Relaxed structures from a DFT study of Ta on Ge's site in Ge (Fd-3m)

They can include metastable forms and reference structures, such as a clean host or a free molecule. Learned potentials proposed many of the starting structures, and made any amorphous part.

A periodic cell (Ge255Ta, charge -1, net moment 2 μB), relaxed in r2SCAN:
256
Lattice="-11.352 11.352 11.352 11.352 -11.352 11.352 11.352 11.352 -11.352" pbc="T T T"
Ge 7.094 7.094 -7.096
Ge 12.771 7.095 -7.094
Ge 9.932 9.923 -7.104
Ge 7.094 12.771 -7.094
Ge 8.513 5.676 -5.676
Ge 14.175 5.675 -5.661
Ge 5.677 8.514 -5.674
Ge 11.352 8.512 -5.677
Ge 8.514 11.337 -5.69
Ge 5.679 14.193 -5.672
Ge 7.095 4.256 -4.256
Ge 9.931 7.096 -4.256
Ge 7.094 9.934 -4.257
Ge 4.258 12.773 -4.255
Ge 9.929 12.75 -4.277
Ge 12.761 4.257 -4.247
Ge 4.266 7.095 -4.247
Ge 8.529 14.17 -2.857
Ge 5.656 17.044 -2.857
Ge 2.836 2.84 -2.838
Ge 8.513 2.835 -2.837
Ge 14.188 2.838 -2.836
Ge 5.682 5.676 -2.832
Ge 11.345 5.676 -2.832
Ge 2.839 8.514 -2.836
Ge 8.514 8.517 -2.837
Ge 5.679 11.356 -2.834
Ge 2.841 14.193 -2.834
Ge 12.771 1.418 -1.419
Ge 18.447 1.42 -1.419
Ge 4.257 4.256 -1.418
Ge 9.93 4.255 -1.416
Ge 15.609 4.258 -1.419
Ge 1.417 7.094 -1.419
Ge 7.097 7.097 -1.416
Ge 12.769 7.096 -1.418
Ge 4.256 9.934 -1.419
Ge 9.932 9.937 -1.418
Ge 1.419 12.771 -1.419
Ge 7.094 12.778 -1.419
Ge 4.263 15.609 -1.419
Ge 1.423 18.446 -1.418
Ge 2.823 0.014 0
Ge 14.204 0.014 0.001
Ge 19.865 0 0
Ge 5.676 2.835 0
Ge 11.351 2.835 0.001
Ge 17.033 2.844 0
Ge 2.837 5.676 0
Ge 8.513 5.676 0
Ge 14.189 5.676 0
Ge 5.676 8.517 0.001
Ge 11.351 8.517 0
Ge 2.823 11.337 0.001
Ge 8.513 11.359 0
Ge 0.002 14.191 0.001
Ge 5.656 14.17 0.016
Ge 2.844 17.028 0
Ge 0.002 19.865 0
Ge 1.419 -1.419 1.42
Ge 12.791 -1.398 1.416
Ge 18.446 -1.42 1.418
Ge -1.421 1.42 1.42
Ge 4.256 1.418 1.42
Ge 9.932 1.415 1.419
Ge 15.618 1.428 1.419
Ge 1.417 4.258 1.42
Ge 7.097 4.255 1.416
Ge 12.769 4.256 1.418
Ge -1.422 7.092 1.421
Ge 4.257 7.096 1.418
Ge 9.93 7.097 1.417
Ge 1.409 9.923 1.419
Ge 7.095 9.937 1.419
Ge -1.419 12.772 1.418
Ge 4.236 12.75 1.416
Ge 1.423 15.609 1.419
Ge -1.418 18.444 1.417
Ge 7.058 15.572 1.456
Ge 14.19 -2.836 2.841
Ge 0 -0.001 2.837
Ge 5.679 -0.004 2.835
Ge 11.354 0 2.841
Ge 17.029 0.001 2.839
Ge -2.838 2.839 2.841
Ge 2.839 2.838 2.837
Ge 8.514 2.835 2.838
Ge 14.191 2.84 2.839
Ge -0.001 5.675 2.841
Ge 5.681 5.676 2.832
Ge 11.345 5.676 2.832
Ge -2.839 8.513 2.841
Ge 2.836 8.512 2.839
Ge 8.513 8.517 2.838
Ge -0.002 11.351 2.839
Ge 5.673 11.352 2.841
Ge 2.837 14.187 2.841
Ge 0.002 17.027 2.838
Ge 8.529 -2.818 2.858
Ge 8.497 14.17 2.858
Ge 5.656 17.012 2.858
Ge 4.266 4.257 4.248
Ge 12.761 7.095 4.248
Ge 12.791 -4.26 4.278
Ge 4.258 -1.421 4.256
Ge 9.929 -1.398 4.278
Ge 15.61 -1.418 4.258
Ge 1.419 1.418 4.256
Ge 7.094 1.418 4.258
Ge 12.771 1.42 4.258
Ge -1.42 4.257 4.262
Ge 9.931 4.256 4.256
Ge 15.608 4.256 4.258
Ge -4.257 7.094 4.262
Ge 1.419 7.095 4.258
Ge 7.095 7.096 4.256
Ge -1.419 9.933 4.258
Ge 4.256 9.931 4.258
Ge 9.933 9.934 4.258
Ge 1.417 12.77 4.258
Ge 7.097 12.75 4.278
Ge -1.419 15.61 4.256
Ge 4.236 15.612 4.278
Ge 14.204 -5.675 5.691
Ge 5.679 -2.841 5.673
Ge 11.354 -2.836 5.677
Ge 2.839 -0.002 5.674
Ge 8.514 0.014 5.691
Ge 14.191 0.002 5.678
Ge 0.002 2.835 5.676
Ge 5.677 2.838 5.675
Ge 11.352 2.84 5.678
Ge -2.839 5.676 5.683
Ge 2.852 5.675 5.662
Ge 8.513 5.676 5.676
Ge 14.175 5.677 5.662
Ge -0.004 8.511 5.68
Ge 5.675 8.512 5.678
Ge 11.35 8.514 5.675
Ge 2.835 11.35 5.678
Ge 8.513 11.337 5.691
Ge -2.839 11.366 5.662
Ge -5.677 14.192 5.675
Ge -0.002 14.19 5.678
Ge 5.673 14.187 5.677
Ge 12.771 -7.096 7.095
Ge 4.256 -4.257 7.095
Ge 9.932 -4.258 7.091
Ge 1.419 -1.421 7.095
Ge 7.094 -1.419 7.095
Ge 12.771 -1.418 7.097
Ge 4.258 1.418 7.095
Ge 9.932 1.428 7.105
Ge -4.258 4.257 7.102
Ge 1.439 4.26 7.075
Ge 7.094 4.258 7.096
Ge 12.771 4.256 7.095
Ge -1.419 7.095 7.102
Ge 4.256 7.095 7.095
Ge 9.933 7.094 7.096
Ge 15.588 7.092 7.075
Ge 1.417 9.931 7.097
Ge 7.094 9.923 7.105
Ge -4.255 9.953 7.075
Ge -7.096 12.772 7.094
Ge -1.419 12.77 7.095
Ge 4.256 12.77 7.097
Ge 8.513 -8.513 8.512
Ge 5.676 -5.677 8.512
Ge 11.351 -5.675 8.512
Ge 2.839 -2.84 8.514
Ge 8.514 -2.839 8.512
Ge 0.002 0 8.512
Ge 5.677 -0.001 8.514
Ge 11.352 0.001 8.516
Ge 2.838 2.835 8.512
Ge 8.513 2.844 8.52
Ge 0.019 5.66 8.495
Ge 5.673 5.675 8.515
Ge 11.354 5.677 8.515
Ge -2.854 8.534 8.495
Ge 2.834 8.511 8.518
Ge 8.513 8.508 8.52
Ge -0.004 11.348 8.518
Ge -5.679 11.352 8.512
Ge 5.675 11.351 8.516
Ge 12.761 -9.923 9.933
Ge 9.93 -7.092 9.931
Ge 7.097 -4.26 9.931
Ge 4.266 -1.429 9.933
Ge 9.931 -1.42 9.933
Ge 1.439 1.398 9.936
Ge 7.094 1.42 9.934
Ge -1.383 4.22 9.897
Ge 4.252 4.257 9.934
Ge 9.934 4.26 9.936
Ge -4.294 7.132 9.897
Ge 1.411 7.095 9.933
Ge 7.092 7.092 9.936
Ge -1.419 9.926 9.933
Ge 4.256 9.933 9.933
Ge 9.933 9.932 9.934
Ge -7.116 9.954 9.936
Ge -4.257 12.767 9.934
Ge 0.019 2.818 11.336
Ge -5.696 8.534 11.336
Ge 11.345 -8.508 11.352
Ge 8.513 -5.676 11.352
Ge 5.681 -2.844 11.352
Ge 11.345 -2.844 11.352
Ge 2.852 -0.014 11.352
Ge 8.513 0 11.352
Ge 5.673 2.839 11.352
Ta -2.839 5.676 11.353
Ge 2.831 5.676 11.352
Ge 8.513 5.676 11.352
Ge 0.019 8.534 11.368
Ge 5.673 8.513 11.353
Ge -2.839 11.345 11.352
Ge 7.097 -7.092 12.773
Ge 4.257 -4.258 12.772
Ge 1.419 -1.418 12.772
Ge 7.095 -1.42 12.772
Ge -1.419 1.426 12.771
Ge 4.256 1.419 12.772
Ge 1.411 4.257 12.772
Ge 7.092 4.26 12.768
Ge -7.089 7.095 12.771
Ge -1.383 7.132 12.808
Ge 4.252 7.094 12.771
Ge -4.258 9.926 12.771
Ge 5.676 -5.675 14.193
Ge 2.836 -2.838 14.189
Ge -0.004 0.004 14.187
Ge 5.675 0.001 14.189
Ge 2.834 2.841 14.187
Ge 8.514 2.844 14.184
Ge 0.019 5.692 14.21
Ge 5.673 5.677 14.19
Ge -8.511 8.511 14.187
Ge 8.513 8.508 14.184
Ge 4.256 -1.418 15.608
Ge 1.417 1.421 15.608
Ge 7.094 1.429 15.6
Ge -1.42 4.257 15.602
Ge 4.256 4.256 15.61
Ge -4.258 7.095 15.602
Ge 5.673 -2.836 17.028
Ge 2.835 0.002 17.026
Ge -0.004 2.841 17.025
Ge -2.839 5.676 17.022
Ge 1.417 -1.418 18.446
Ge -1.419 1.419 18.447
Ge -4.257 4.257 18.443
Ge 2.837 -2.836 19.864
Ge -0.002 0.001 19.866
